Relaxed structures: amorphous SiO2/HfO2 with an oxide layer of 75% Dy and 25% Mg

Each slab has the added oxide between SiO2 below and HfO2 above. Learned potentials melted, quenched and relaxed it. DFT then relaxed only its middle, for up to 12 steps.

A slab (Dy6Hf24Mg2O107Si24), relaxed in r2SCAN:
163
Lattice="10.5 0 0 0 10.5 0 0 0 29" pbc="T T F"
O 0.076 7.246 5.25
O 2.615 6.814 5.426
O 3.907 4.44 5.83
O 7.717 6.801 5.779
O 5.443 2.107 5.916
O 1.752 9.341 5.892
O 6.523 4.466 5.967
Si 1.427 7.761 6.001
O 3.986 0.092 6.076
O 5.176 6.732 6.068
Si 9.23 7.217 6.179
Si 3.738 6.014 6.258
O 6.92 10.473 6.262
Si 5.208 3.607 6.393
O 9.103 8.836 6.365
Si 6.545 5.991 6.535
Si 5.449 0.635 6.596
Si 2.524 10.424 6.823
O 1.488 1.186 7.049
Si 8.323 10.082 7.032
O 9.348 0.839 7.234
O 9.539 5.99 7.223
O 10.342 3.313 7.263
O 1.266 7.563 7.618
Si 0.108 1.765 7.744
O 3.376 6.123 7.843
O 5.057 3.62 8.01
Si 10.142 4.735 8.044
O 5.37 0.556 8.215
O 6.45 5.825 8.186
O 2.964 9.984 8.342
O 7.96 9.428 8.459
Si 2.001 6.512 8.614
O 1.083 5.178 8.654
O 8.837 4.281 9.012
Si 5.653 4.68 9.073
Si 4.172 0.146 9.221
O 0.267 1.924 9.325
O 3.72 1.563 9.889
O 10.134 10.035 9.878
O 2.402 7.189 9.981
Si 8.621 9.398 9.989
Si 8.088 3.947 10.438
O 6.39 4.497 10.412
O 4.578 9.654 10.434
Si 0.177 0.89 10.58
O 8.828 7.976 10.749
O 7.592 2.44 10.795
O 7.711 10.385 10.899
O 1.63 0.839 11.226
Si 2.994 1.688 11.344
O 8.905 4.679 11.518
Si 2.193 7.248 11.597
O 9.711 1.469 11.71
O 2.921 3.248 11.696
Si 8.1 1.212 11.77
O 0.63 7.159 11.899
Si 4.137 9.673 12.02
O 2.987 5.937 12.133
Si 9.663 7.864 12.229
O 2.917 8.594 12.163
O 3.797 0.74 12.407
Si 2.756 4.466 12.803
O 9.928 9.337 12.777
O 5.309 9.327 13.033
O 7.683 1.027 13.304
O 8.921 6.952 13.332
O 1.263 4.403 13.382
Dy 9.274 4.806 13.567
O 4.062 4.261 13.781
O 6.902 4.852 13.798
Mg 8.628 9.856 14.028
Si 5.566 4.24 14.486
O 7.265 8.695 14.627
Si 5.707 9.052 14.593
O 9.451 2.923 14.737
O 5.76 2.678 14.899
O 5.01 7.662 15.031
O 1.99 1.656 15.057
Dy 0.943 3.465 15.358
Dy 7.289 6.586 15.358
Mg 0.742 0.185 15.5
Dy 7.794 1.891 15.515
O 5.397 10.282 15.629
Dy 4.002 1.582 15.661
O 9.247 0.043 15.754
O 5.512 5.133 15.844
O 9.092 5.392 15.82
Dy 3.118 7.299 15.935
O 2.128 9.341 15.927
O 2.13 5.268 15.988
O 3.904 3.358 17.434
O 7.386 3.489 17.424
O 0.412 3.545 17.515
O 7.361 8.781 17.544
O 0.563 0.813 17.558
O 7.315 0.852 17.572
O 7.273 6.081 17.617
O 3.95 8.662 17.633
O 3.868 0.713 17.66
O 3.874 6.051 17.728
O 0.279 8.82 17.715
Hf 9.147 4.837 17.787
Hf 9.096 9.965 17.843
Hf 5.613 4.692 17.877
O 0.402 6.032 17.865
Hf 2.119 9.853 17.947
Hf 5.653 9.915 17.938
Hf 2.126 4.81 17.98
Hf 0.407 2.113 19.122
Hf 7.41 2.167 19.143
Hf 3.866 2.098 19.185
Hf 0.295 7.433 19.238
Hf 7.369 7.386 19.193
O 5.635 3.23 19.338
O 9.146 3.249 19.263
Hf 3.92 7.357 19.27
O 2.15 3.226 19.355
O 2.133 8.447 19.396
O 9.037 8.531 19.428
O 9.151 0.722 19.513
O 5.658 8.52 19.451
O 2.154 0.703 19.634
O 5.634 0.69 19.583
O 5.621 5.936 19.612
O 9.032 5.979 19.585
O 2.21 5.958 19.685
O 7.382 1.848 21.308
O 0.385 1.853 21.311
O 3.876 1.853 21.31
O 0.388 7.1 21.292
O 3.872 7.101 21.293
O 7.382 7.094 21.29
O 0.384 4.571 21.503
O 3.884 4.571 21.504
O 7.383 4.566 21.494
O 0.386 9.825 21.493
O 3.882 9.825 21.494
O 7.384 9.821 21.487
Hf 2.134 0.444 21.791
Hf 5.634 0.438 21.786
Hf 9.135 0.438 21.786
Hf 2.133 5.688 21.782
Hf 5.634 5.682 21.777
Hf 9.134 5.682 21.777
Hf 0.383 3.101 22.898
Hf 3.883 3.102 22.897
Hf 7.383 3.099 22.894
Hf 0.386 8.348 22.878
Hf 3.882 8.35 22.879
Hf 7.384 8.347 22.873
O 5.632 7.054 23.244
O 9.135 7.051 23.245
O 2.133 1.806 23.273
O 5.634 1.803 23.263
O 9.133 1.801 23.266
O 5.637 4.248 23.316
O 9.13 4.246 23.315
O 2.134 4.25 23.316
O 2.132 7.055 23.257
O 2.134 9.498 23.31
O 5.636 9.494 23.305
O 9.132 9.491 23.303

A slab (Dy6Hf24Mg2O107Si24), relaxed in r2SCAN:
163
Lattice="10.5 0 0 0 10.5 0 0 0 29" pbc="T T F"
O 3.533 9.895 5.214
O 1.272 0.677 5.303
O 3.287 2.171 5.269
O 3.229 7.18 5.563
O 9.991 2.781 5.657
Si 2.821 0.724 5.817
O 2.45 4.68 5.78
O 9.232 0.253 6.006
O 5.011 3.895 5.957
Si 0.002 1.269 6.064
O 7.404 2.807 6.113
Si 3.462 3.5 6.176
Si 3.416 8.642 6.244
Si 2.376 6.126 6.474
Si 8.826 3.444 6.584
O 0.836 6.633 6.636
O 8.62 5.064 6.683
Si 6.089 3.212 6.961
O 1.993 8.897 7.04
O 7.237 9.408 7.131
O 4.726 8.61 7.177
Si 8.752 9.887 7.305
O 3.221 0.674 7.423
O 6.768 6.92 7.377
O 9.786 8.64 7.478
O 0.48 1.343 7.623
Si 0.744 7.982 7.567
O 5.498 1.942 7.783
O 3.233 3.182 7.776
Si 7.53 5.58 7.799
Si 6.188 8.374 7.795
O 6.457 4.384 8.012
O 3.021 6.167 7.989
O 9.069 2.975 8.126
Si 3.953 1.817 8.325
O 8.807 0.345 8.624
Si 9.789 1.639 8.683
O 1.061 7.886 9.136
O 8.296 5.643 9.26
O 6.004 8.563 9.419
Mg 2.908 5.362 9.666
O 3.651 1.607 9.871
O 0.126 1.857 10.026
O 4.439 4.682 10.443
O 3.512 8.33 10.415
Si 1.925 7.927 10.483
Si 5.065 8.75 10.728
Si 8.44 5.068 10.769
O 9.433 3.827 11.068
O 1.727 6.393 11.065
O 5.013 10.367 11.223
Si 4.364 1.381 11.287
O 6.966 4.79 11.448
Si 10.281 2.488 11.462
Si 5.421 4.191 11.546
O 1.032 8.767 11.548
O 5.446 2.542 11.578
O 8.992 6.265 11.703
O 5.71 8.103 12.07
O 9.405 1.356 12.17
O 1.142 2.761 12.31
Hf 0.148 7.249 12.436
O 3.348 1.255 12.557
O 5.033 4.777 13.03
O 7.055 0.703 13.096
O 9.058 8.368 13.126
Dy 7.258 6.765 13.282
Si 2.191 2.131 13.418
Si 8.451 1.343 13.471
Dy 5.462 9.984 13.535
O 2.995 3.406 14.035
O 1.319 7.278 13.992
O 8.527 2.769 14.138
Si 4.34 4.238 14.409
O 9.148 0.211 14.532
O 1.519 1.213 14.535
Si 8.687 9.13 14.503
O 9.254 5.898 14.59
O 7.098 8.834 14.702
O 4.276 8.466 14.93
O 6.69 5.863 15.081
O 5.407 3.355 15.228
O 3.877 5.547 15.308
Hf 2.674 7.266 15.329
O 5.154 0.582 15.476
Dy 7.922 4.135 15.574
O 9.645 8.576 15.69
Dy 0.476 0.047 16.048
Hf 10.069 6.483 16.228
O 1.477 5.963 16.348
Mg 5.471 6.178 16.483
O 1.813 8.796 16.497
Hf 5.021 9.424 16.553
Hf 5.53 2.19 16.916
O 7.304 2.81 17.127
O 9.568 4.656 17.244
O 6.133 7.845 17.433
O 3.342 2.696 17.471
O 3.8 7.183 17.63
O 9.417 0.062 17.682
O 6.234 0.175 17.721
O 5.089 4.603 17.709
Dy 2.821 5.065 17.874
O 9.217 7.335 17.898
O 3.757 10.137 17.911
Dy 7.846 9.094 18.078
O 1.247 1.042 18.177
Hf 2.423 8.528 18.443
Si 2.347 2.169 18.62
O 1.385 3.53 18.921
O 1.458 6.711 18.893
Hf 9.886 3.872 19.082
O 5.645 2.174 19.201
Hf 10.218 0.307 19.441
Hf 5.034 0.231 19.473
Hf 5.288 7.346 19.462
O 0.925 9.154 19.55
Hf 5.532 4.209 19.59
Hf 10.23 7.358 19.588
O 6.582 5.856 19.715
O 9.249 2.111 19.841
O 6.261 9.081 19.762
O 3.207 1.706 19.919
O 3.91 5.467 19.91
O 9.356 5.513 19.993
O 3.726 8.848 19.999
O 8.985 9.113 19.977
O 4.925 0.287 21.619
O 10.176 0.277 21.633
O 4.926 3.784 21.62
O 10.178 3.779 21.636
O 4.927 7.286 21.616
O 10.178 7.281 21.637
O 2.398 0.281 21.815
O 7.65 0.29 21.826
O 2.4 3.784 21.818
O 7.652 3.787 21.825
O 2.397 7.284 21.813
O 7.654 7.289 21.825
Hf 3.517 2.033 22.101
Hf 8.768 2.037 22.12
Hf 3.516 5.536 22.1
Hf 8.769 5.537 22.12
Hf 3.516 9.034 22.098
Hf 8.768 9.039 22.119
Hf 0.936 0.279 23.213
Hf 6.177 0.289 23.208
Hf 0.937 3.78 23.215
Hf 6.178 3.788 23.207
Hf 0.936 7.282 23.215
Hf 6.178 7.288 23.205
O 2.087 2.03 23.632
O 4.887 2.04 23.576
O 7.328 2.04 23.642
O 10.145 2.03 23.589
O 2.084 5.535 23.633
O 4.885 5.541 23.574
O 7.325 5.538 23.637
O 10.141 5.529 23.593
O 2.085 9.028 23.633
O 4.886 9.038 23.572
O 7.325 9.04 23.638
O 10.141 9.037 23.592

A slab (Dy6Hf24Mg2O107Si24), relaxed in r2SCAN:
163
Lattice="10.5 0 0 0 10.5 0 0 0 29" pbc="T T F"
O 6.418 1.572 5.263
O 6.151 4.342 5.289
O 4.098 6.416 5.265
O 1.29 6.825 5.309
O 8.534 3.008 5.436
O 9.166 7.465 5.409
O 7.341 9.453 5.57
O 0.769 2.7 5.835
Si 6.956 3.012 5.833
O 6.619 6.899 5.841
O 4.811 10.078 5.829
O 10.021 4.987 5.898
Si 5.498 5.743 5.897
Si 6.309 0.128 6.023
Si 10.364 6.546 6.039
Si 2.75 7.057 6.004
Si 7.791 7.989 6.123
Si 9.867 3.431 6.244
O 2.774 8.665 6.234
O 2.642 0.963 6.293
Si 3.431 10.082 6.657
Si 2.055 2.389 6.792
O 3.116 3.634 6.812
O 5.06 5.32 7.403
O 2.64 6.227 7.397
O 6.863 2.955 7.466
O 6.517 0.387 7.608
O 10.346 6.828 7.65
O 8.091 8.083 7.731
O 9.66 3.035 7.819
Si 3.524 4.917 7.756
O 1.585 2.335 8.35
O 3.594 10.123 8.264
Si 6.589 1.735 8.493
Si 9.029 7.041 8.57
O 8.13 5.674 8.744
Si 9.032 4.198 9.015
O 3.594 4.434 9.309
O 7.716 1.114 9.44
O 5.4 2.402 9.368
O 1.379 9.164 9.53
Si 3.002 9.289 9.536
O 0.076 4.327 9.626
Si 0.775 2.824 9.691
O 3.934 7.921 9.681
O 9.677 7.534 9.953
O 10.197 1.706 10.102
O 8.116 3.514 10.094
Si 4.738 3.656 10.188
Si 0.044 8.809 10.445
Si 8.859 0.95 10.527
O 9.38 9.912 10.561
O 5.705 4.674 11.006
O 3.59 9.822 11.03
O 1.639 2.798 11.057
Si 4.688 8.466 11.052
O 6.221 8.846 11.105
O 4.12 2.798 11.405
O 0.64 8.513 11.908
O 8.114 1.245 11.959
Dy 7.35 3.372 12.044
Si 2.739 2.787 12.206
O 4.301 7.7 12.435
O 7.939 5.363 12.759
Dy 7.18 9.774 12.827
O 2.559 4.233 13.03
Dy 5.581 5.876 12.966
O 2.896 1.582 13.271
Si 10.488 8.664 13.407
Dy 3.337 9.744 13.445
O 9.168 9.516 13.521
O 5.781 3.502 13.638
O 5.35 0.235 13.676
Si 8.441 6.459 13.84
O 9.991 7.074 13.789
O 7.153 7.48 13.869
O 1.264 9.22 14.22
Hf 4.823 2.013 14.589
Si 2.377 4.413 14.626
O 2.389 6.008 15.059
O 4.989 6.183 15.116
O 0.992 3.89 15.314
O 8.469 5.784 15.331
O 3.534 8.424 15.315
O 3.459 3.482 15.37
Si 3.659 6.877 15.755
O 3.285 0.832 15.862
Dy 0.093 6.027 16.014
Mg 6.749 6.447 15.957
O 5.797 1.694 16.246
O 0.58 0.972 16.348
Dy 1.733 9.627 16.383
Hf 1.945 2.337 16.511
O 0.282 8.002 16.67
O 3.572 6.79 17.389
Hf 4.796 0.85 17.688
O 1.192 5.396 17.842
O 6.412 6.768 17.781
O 5.957 9.638 17.948
O 3.44 2.395 17.98
Mg 9.862 1.023 18.073
O 3.422 9.629 18.054
O 8.681 9.756 18.093
O 8.799 2.831 18.178
O 9.176 6.165 18.177
O 0.908 2.614 18.355
Hf 4.945 8.019 18.46
Hf 9.962 8.242 18.509
O 0.715 10.023 18.6
Hf 10.126 4.309 18.751
O 6.12 1.266 19.247
O 6.413 4.495 19.413
Hf 2.218 6.045 19.537
Hf 7.403 6.218 19.537
Hf 7.401 2.8 19.645
Hf 7.356 9.86 19.575
Hf 2.442 2.851 19.702
O 1.06 7.735 19.651
Hf 2.264 9.544 19.715
O 3.532 7.835 20.035
O 6.226 7.983 19.977
O 3.122 0.918 20.145
O 8.624 0.956 20.148
O 3.532 4.51 20.05
O 8.711 8.024 20.105
O 1.011 4.466 20.172
O 8.775 4.511 20.207
O 2.278 2.707 21.776
O 7.528 2.707 21.779
O 2.278 6.209 21.776
O 7.528 6.208 21.778
O 2.279 9.707 21.775
O 7.529 9.705 21.777
O 4.807 2.706 21.974
O 10.056 2.704 21.978
O 4.807 6.205 21.973
O 10.056 6.204 21.976
O 4.807 9.707 21.972
O 10.057 9.704 21.975
Hf 3.696 0.957 22.26
Hf 8.946 0.952 22.263
Hf 3.695 4.457 22.259
Hf 8.944 4.453 22.264
Hf 3.694 7.956 22.258
Hf 8.944 7.953 22.263
Hf 1.032 2.704 23.363
Hf 6.281 2.705 23.363
Hf 1.032 6.203 23.363
Hf 6.281 6.205 23.363
Hf 1.033 9.702 23.362
Hf 6.28 9.705 23.362
O 2.329 0.955 23.732
O 7.578 0.954 23.735
O 2.327 4.456 23.731
O 7.577 4.457 23.737
O 2.328 7.956 23.734
O 7.577 7.956 23.738
O 5.136 0.956 23.785
O 10.387 0.952 23.788
O 5.136 4.457 23.787
O 10.386 4.454 23.791
O 5.136 7.956 23.785
O 10.388 7.953 23.788

A slab (Dy6Hf24Mg2O107Si24), relaxed in r2SCAN:
163
Lattice="10.5 0 0 0 10.5 0 0 0 29" pbc="T T F"
O 2.559 4.74 5.24
O 5.259 4.156 5.309
O 4.433 6.752 5.254
O 10.474 4.151 5.577
Si 4.066 5.213 5.688
O 2.59 8.597 5.686
O 5.133 9.379 5.75
O 5.955 1.586 5.794
O 7.864 3.404 5.987
O 10.284 9.016 5.965
Si 4.122 8.143 6.093
Si 6.244 3.152 6.174
Si 1.242 4.993 6.191
O 0.971 6.608 6.223
O 7.634 10.082 6.251
Si 6.064 0.06 6.408
Si 1.165 8.214 6.394
Si 9.262 3.897 6.652
Si 8.955 9.348 6.89
O 3.843 5.244 7.287
O 9.126 5.378 7.294
O 8.441 7.936 7.464
O 5.896 3.523 7.72
O 1.379 4.453 7.743
O 4.256 7.725 7.691
O 5.434 0.229 7.908
O 9.848 2.943 7.866
O 1.408 8.662 7.927
O 6.817 6.023 8.067
Si 8.358 6.497 8.144
O 9.446 10.3 8.104
Si 3.867 6.323 8.48
Si 0.545 3.571 8.841
Si 6.134 4.733 8.781
O 2.413 6.595 9.168
Si 1.704 8.033 9.436
O 1.404 2.409 9.474
O 4.845 5.524 9.489
Si 5.344 10.485 9.467
Si 9.893 9.7 9.609
O 8.729 6.504 9.721
O 6.994 4.025 9.914
O 0.157 8.27 9.857
O 5.832 8.97 9.863
O 10.435 4.549 9.99
O 4.02 0.599 10.136
O 6.631 0.625 10.348
O 0.392 0.219 10.356
O 8.543 9.406 10.423
O 2.63 8.543 10.713
Si 0.891 1.673 10.838
Si 9.52 5.616 10.792
Si 7.023 9.533 10.869
Dy 7.237 2.522 11.404
O 10.242 2.443 11.614
Si 3.719 1.054 11.699
O 2.254 1.778 11.738
O 0.056 6.412 11.734
O 8.575 4.89 11.93
O 4.949 1.895 12.29
Si 2.694 8.757 12.347
O 6.753 9.104 12.34
O 3.379 10.21 12.557
O 1.179 8.511 12.887
O 8.103 1.334 13.02
O 6.66 3.774 13.11
Dy 0.45 3.894 13.106
Si 0.384 7.113 13.208
O 3.57 7.882 13.44
Si 7.895 4.72 13.466
O 1.29 5.906 13.822
O 9.524 7.434 14.002
Mg 5.5 2.656 14.078
Dy 7.324 8.047 14.082
O 9.173 4.223 14.337
O 7.312 5.92 14.343
O 1.815 3.182 14.495
Si 8.23 1.041 14.561
Si 3.844 8.292 15.018
O 7.564 10.07 15.031
O 9.715 0.791 15.218
O 5.458 8.547 15.186
O 4.35 1.689 15.251
O 7.008 1.877 15.367
O 3.428 9.809 15.491
Mg 8.997 5.995 15.61
Hf 5.49 0.117 15.68
Dy 2.249 1.401 15.685
Dy 2.059 5.016 15.808
O 3.362 7.126 16.046
O 0.263 5.873 16.314
O 8.031 7.897 16.329
Hf 9.329 9.528 16.417
O 0.433 8.566 16.456
O 1.61 3.106 17.169
O 5.821 0.477 17.545
O 5.678 3.876 17.546
O 1.635 0.562 17.691
O 9.061 0.583 17.796
Dy 7.154 2.391 17.767
O 9.147 3.274 17.845
O 2.167 5.784 17.938
O 8.838 5.938 17.87
Hf 0.308 7.048 17.922
O 5.526 6.595 18.033
Hf 0.227 2.111 18.208
Hf 3.599 7.267 18.194
Hf 7.388 7.319 18.253
O 9.337 8.502 18.505
O 4.073 9.14 18.689
O 1.776 8.229 18.845
Hf 5.507 4.734 19.289
Hf 2.158 10.125 19.34
O 6.996 8.97 19.35
Hf 9.003 4.635 19.452
Hf 8.79 10.12 19.543
Hf 5.467 10.351 19.462
O 3.803 3.643 19.569
O 7.228 3.653 19.625
Hf 2.127 4.557 19.553
O 0.402 3.413 19.713
O 0.198 6.047 19.831
O 0.232 0.602 19.874
O 7.241 0.953 19.874
O 3.725 6.198 19.925
O 7.362 6.159 19.936
O 3.733 0.802 19.962
O 2.006 4.941 21.579
O 5.507 4.941 21.579
O 9.008 4.94 21.578
O 2.007 10.189 21.58
O 5.506 10.19 21.58
O 9.009 10.19 21.581
O 2.007 2.215 21.772
O 5.507 2.216 21.775
O 9.005 2.216 21.772
O 2.006 7.467 21.771
O 5.507 7.467 21.774
O 9.007 7.466 21.772
Hf 0.255 1.101 22.062
Hf 3.756 1.1 22.063
Hf 7.256 1.101 22.064
Hf 0.256 6.351 22.061
Hf 3.756 6.352 22.061
Hf 7.256 6.352 22.061
Hf 2.007 3.687 23.162
Hf 5.507 3.687 23.162
Hf 9.007 3.687 23.162
Hf 2.007 8.937 23.163
Hf 5.508 8.937 23.164
Hf 9.008 8.937 23.164
O 0.256 4.981 23.535
O 3.756 4.981 23.535
O 7.258 4.98 23.535
O 0.258 10.231 23.538
O 3.757 10.231 23.538
O 7.256 10.229 23.537
O 0.256 2.54 23.585
O 3.757 2.54 23.588
O 7.256 2.539 23.59
O 0.257 7.789 23.587
O 3.756 7.789 23.587
O 7.257 7.788 23.589

A slab (Dy6Hf24Mg2O107Si24), relaxed in r2SCAN:
163
Lattice="10.5 0 0 0 10.5 0 0 0 29" pbc="T T F"
O 8.712 0.802 5.372
O 3.571 0.845 5.539
O 0.924 1.578 5.486
O 3.072 6.178 5.527
O 9.361 3.34 5.614
O 2.744 3.464 5.628
O 8.337 8.736 5.813
O 6.132 10.405 5.77
O 0.664 5.128 5.935
Si 9.87 1.815 5.951
O 8.807 6.131 6.023
O 4.128 8.732 5.997
Si 2.43 1.911 6.056
Si 7.721 10.218 6.115
Si 2.249 4.91 6.176
Si 4.583 10.281 6.297
Si 9.651 4.77 6.357
Si 3.612 7.319 6.584
Si 8.448 7.494 6.854
O 4.711 6.505 7.462
O 7.008 7.413 7.547
O 9.931 1.533 7.555
O 2.352 7.602 7.593
O 2.51 1.845 7.683
O 7.852 10.403 7.728
O 2.392 4.998 7.801
O 4.439 0.126 7.9
O 9.295 4.494 7.93
O 9.434 7.773 8.131
O 7.606 2.42 8.224
O 6.715 4.896 8.312
Si 6.062 6.389 8.322
Si 8.604 1.15 8.409
Si 2.115 6.365 8.632
Si 3.667 1.329 8.701
Si 7.96 3.932 8.682
O 4.771 2.489 9.077
O 0.634 6.136 9.176
Si 9.969 7.171 9.527
O 5.928 7.005 9.81
O 8.891 0.825 9.916
O 3.113 6.467 9.884
O 8.407 3.881 10.234
O 0.199 8.407 10.247
O 3.163 1.308 10.356
O 8.887 6.424 10.475
Si 4.505 2.745 10.694
O 3.789 4.157 10.993
O 0.632 1.498 11.064
Si 9.586 1.051 11.342
Si 8.351 5.096 11.302
Si 3.396 5.745 11.293
Si 6.09 6.766 11.406
Si 2.03 0.899 11.614
O 6.744 5.273 11.584
Si 0.403 8.975 11.737
O 1.815 9.787 11.697
O 5.476 2.154 11.752
O 9.613 10.018 11.926
O 4.602 6.549 12.004
O 8.708 1.975 12.279
O 2.134 5.952 12.264
O 6.995 7.686 12.332
O 1.255 3.589 12.762
O 8.906 4.9 12.781
O 0.023 7.959 12.878
O 2.746 1.405 12.96
Mg 8.499 8.705 13.034
Dy 6.759 1.415 13.478
Si 1.77 4.903 13.46
Dy 9.905 3.078 13.818
O 0.345 1.069 13.951
O 7.435 9.983 14.134
Dy 7.272 5.889 14.258
Si 1.841 1.311 14.41
O 0.525 5.326 14.526
O 2.928 4.929 14.594
Mg 0.023 7.229 14.638
O 8.627 7.648 14.827
O 8.202 2.27 14.883
O 5.927 4.405 14.975
O 2.638 0.16 15.222
O 5.666 1.819 15.274
O 1.909 2.667 15.35
O 6.082 7.417 15.393
Dy 4.136 3.348 15.567
Hf 7.497 8.986 15.795
O 8.292 4.878 15.975
O 0.782 8.299 16.017
Hf 7.066 3.162 16.159
Hf 1.383 4.638 16.351
O 3.558 7.711 16.61
Si 5.158 7.69 16.696
Hf 2.338 9.384 16.669
O 5.776 9.2 17.027
O 3.135 4.421 17.268
O 0.273 6.07 17.285
O 8.738 9.535 17.28
O 0.112 3.502 17.372
O 5.383 3.119 17.69
O 0.711 10.201 17.711
Hf 10.338 8.043 17.833
O 5.5 6.644 17.885
O 8.053 3.133 17.952
Hf 8.938 5.05 17.955
O 8.458 7.016 18.175
O 3.249 10.188 18.311
O 1.732 8.102 18.731
Dy 3.251 6.556 19.037
Hf 3.541 3.278 19.068
Dy 5.326 10.182 19.055
O 7.133 1.108 19.207
Hf 8.611 10.304 19.197
O 2.064 1.825 19.265
Hf 0.481 3.147 19.307
Hf 6.575 3.094 19.358
O 1.976 4.508 19.448
O 7.283 5.032 19.358
Hf 1.544 10.303 19.449
Hf 6.734 6.978 19.477
O 7.194 8.914 19.532
O 10.062 8.891 19.744
O 10.074 1.269 19.784
O 4.774 1.762 19.821
O 9.878 4.749 19.764
O 4.688 4.781 19.812
O 4.739 8.146 19.82
O 3.246 3.186 21.399
O 8.501 3.205 21.399
O 3.252 6.676 21.405
O 8.504 6.704 21.397
O 3.245 10.199 21.408
O 8.498 10.193 21.407
O 0.523 3.198 21.601
O 5.775 3.195 21.587
O 0.531 6.698 21.597
O 5.777 6.692 21.588
O 0.524 10.195 21.613
O 5.77 10.197 21.602
Hf 4.654 1.447 21.889
Hf 9.911 1.448 21.891
Hf 4.655 4.942 21.883
Hf 9.911 4.95 21.884
Hf 4.662 8.441 21.886
Hf 9.911 8.445 21.896
Hf 1.995 3.194 22.988
Hf 7.239 3.2 22.979
Hf 1.994 6.689 22.99
Hf 7.245 6.695 22.979
Hf 1.996 10.193 22.996
Hf 7.242 10.197 22.987
O 8.531 4.954 23.35
O 0.844 1.448 23.421
O 3.285 1.446 23.365
O 6.092 1.453 23.412
O 8.531 1.454 23.353
O 0.841 4.948 23.417
O 3.284 4.933 23.359
O 6.09 4.946 23.408
O 0.846 8.44 23.427
O 3.286 8.437 23.353
O 6.095 8.443 23.411
O 8.534 8.446 23.363

A slab (Dy6Hf24Mg2O107Si24), relaxed in r2SCAN:
163
Lattice="10.5 0 0 0 10.5 0 0 0 29" pbc="T T F"
O 4.519 5.859 5.204
O 6.736 7.377 5.343
O 4.384 8.617 5.305
O 4.951 3.143 5.538
O 5.227 0.574 5.74
O 8.844 5.83 5.681
Si 5.155 7.275 5.726
O 8.979 3.137 5.88
O 2.621 10.382 5.992
O 0.638 4.596 6.137
Si 4.517 4.554 6.195
Si 4.161 9.939 6.212
Si 8.043 7.101 6.277
O 9.036 8.365 6.339
O 8.569 0.456 6.386
O 1.422 2.11 6.447
Si 9.541 4.578 6.396
Si 5.426 1.963 6.555
Si 8.461 1.982 6.902
O 3.075 4.313 6.888
Si 1.598 0.597 7.028
Si 1.624 3.633 7.002
O 6.899 2.22 7.121
Si 9.264 9.726 7.176
O 0.322 10.137 7.221
O 5.689 4.797 7.301
O 5.017 7.252 7.353
O 7.51 6.721 7.775
O 4.508 1.939 7.909
O 4.37 9.854 7.851
O 9.303 4.631 8.03
Si 6.006 6.187 8.074
O 9.339 2.092 8.283
O 2.257 0.732 8.507
O 1.1 3.578 8.555
O 8.564 9.489 8.643
Si 3.866 0.668 8.693
Si 10.008 3.449 8.915
O 5.942 5.909 9.663
O 4.354 0.677 10.238
O 9.849 8.093 10.193
Si 8.664 9.232 10.199
O 9.764 3.446 10.489
O 6.951 3.625 10.838
O 7.382 8.483 10.946
O 8.87 0.067 11.035
Si 6.574 5.152 10.958
Dy 8.336 2.086 11.536
O 8.004 5.991 11.47
Si 0.092 7.71 11.561
Si 4.15 0.991 11.828
Mg 9.729 4.904 11.781
O 0.56 6.237 11.774
O 1.083 8.976 11.805
O 3.212 2.324 11.943
Si 7.836 7.507 12.149
O 5.597 5.53 12.193
O 3.41 10.162 12.45
O 9.322 8.037 12.691
O 5.45 1.188 12.791
O 3.219 4.867 12.921
Si 2.288 9.107 12.902
O 9.92 1.337 13.078
O 2.897 7.625 13.065
Si 2.87 3.302 13.206
O 9.066 3.647 13.169
O 1.239 3.322 13.381
O 6.866 7.376 13.427
Mg 10.077 9.966 13.425
Si 5.953 6.008 13.704
Si 10.295 2.715 13.79
Si 3.078 6.2 13.841
O 1.471 9.638 14.171
O 3.623 2.716 14.509
O 4.6 6.552 14.474
O 6.637 4.895 14.571
Hf 5.091 1.305 14.886
O 1.994 5.9 14.95
O 6.362 10.122 15.257
O 9.5 10.089 15.297
O 10.143 2.91 15.385
Dy 7.989 3.602 15.535
O 9.109 5.518 15.636
Dy 4.734 8.664 15.888
O 3.862 0.32 16.047
O 6.306 2.28 16.076
Dy 0.726 4.787 16.163
O 7.049 7.575 16.247
Dy 1.051 9.462 16.315
Si 8.466 6.749 16.411
Hf 7.973 9.709 16.389
O 2.802 8.072 16.541
O 9.68 7.836 16.56
O 7.929 0.691 17.686
O 1.212 0.544 17.767
O 1.419 3.558 17.818
Dy 2.873 1.97 17.937
O 7.99 3.586 17.853
O 1.048 6.114 17.968
O 8.235 6.207 17.974
O 5.095 8.867 18.014
O 4.779 3.202 18.148
O 4.675 6.252 18.11
Hf 6.584 2.19 18.217
O 8.142 8.735 18.335
Hf 2.811 7.222 18.395
O 1.106 8.592 18.451
Hf 6.419 7.265 18.554
Hf 9.965 7.381 18.694
O 3.089 0.46 19.526
O 6.272 0.575 19.545
Hf 1.167 4.436 19.606
Hf 4.636 4.609 19.603
Hf 1.087 10.268 19.647
O 9.847 0.635 19.713
Hf 8.28 4.499 19.671
O 2.868 5.621 19.72
O 6.475 5.642 19.767
O 9.923 5.751 19.834
Hf 4.696 9.832 19.808
Hf 8.189 10.183 19.778
O 2.867 3.173 20.049
O 3.166 8.38 20.027
O 6.595 3.168 20.059
O 9.928 3.315 20.108
O 6.387 8.477 20.151
O 9.857 8.677 20.179
O 1.196 1.478 21.718
O 4.689 1.476 21.719
O 8.183 1.476 21.72
O 1.193 6.734 21.693
O 4.686 6.73 21.697
O 8.185 6.731 21.694
O 1.193 4.005 21.903
O 4.688 4.003 21.913
O 8.189 4.002 21.909
O 1.195 9.261 21.891
O 4.698 9.259 21.894
O 8.193 9.26 21.892
Hf 2.94 2.887 22.205
Hf 6.438 2.888 22.206
Hf 9.941 2.89 22.201
Hf 2.945 8.142 22.173
Hf 6.443 8.141 22.176
Hf 9.944 8.145 22.172
Hf 1.196 0.22 23.295
Hf 4.696 0.22 23.298
Hf 8.193 0.22 23.297
Hf 1.192 5.483 23.282
Hf 4.689 5.483 23.289
Hf 8.19 5.482 23.284
O 9.94 6.774 23.643
O 2.942 1.514 23.68
O 6.438 1.517 23.681
O 9.943 1.516 23.671
O 2.937 4.332 23.726
O 6.441 4.335 23.724
O 9.943 4.335 23.718
O 2.938 6.774 23.651
O 6.438 6.775 23.652
O 2.946 9.571 23.709
O 6.447 9.572 23.715
O 9.945 9.572 23.709
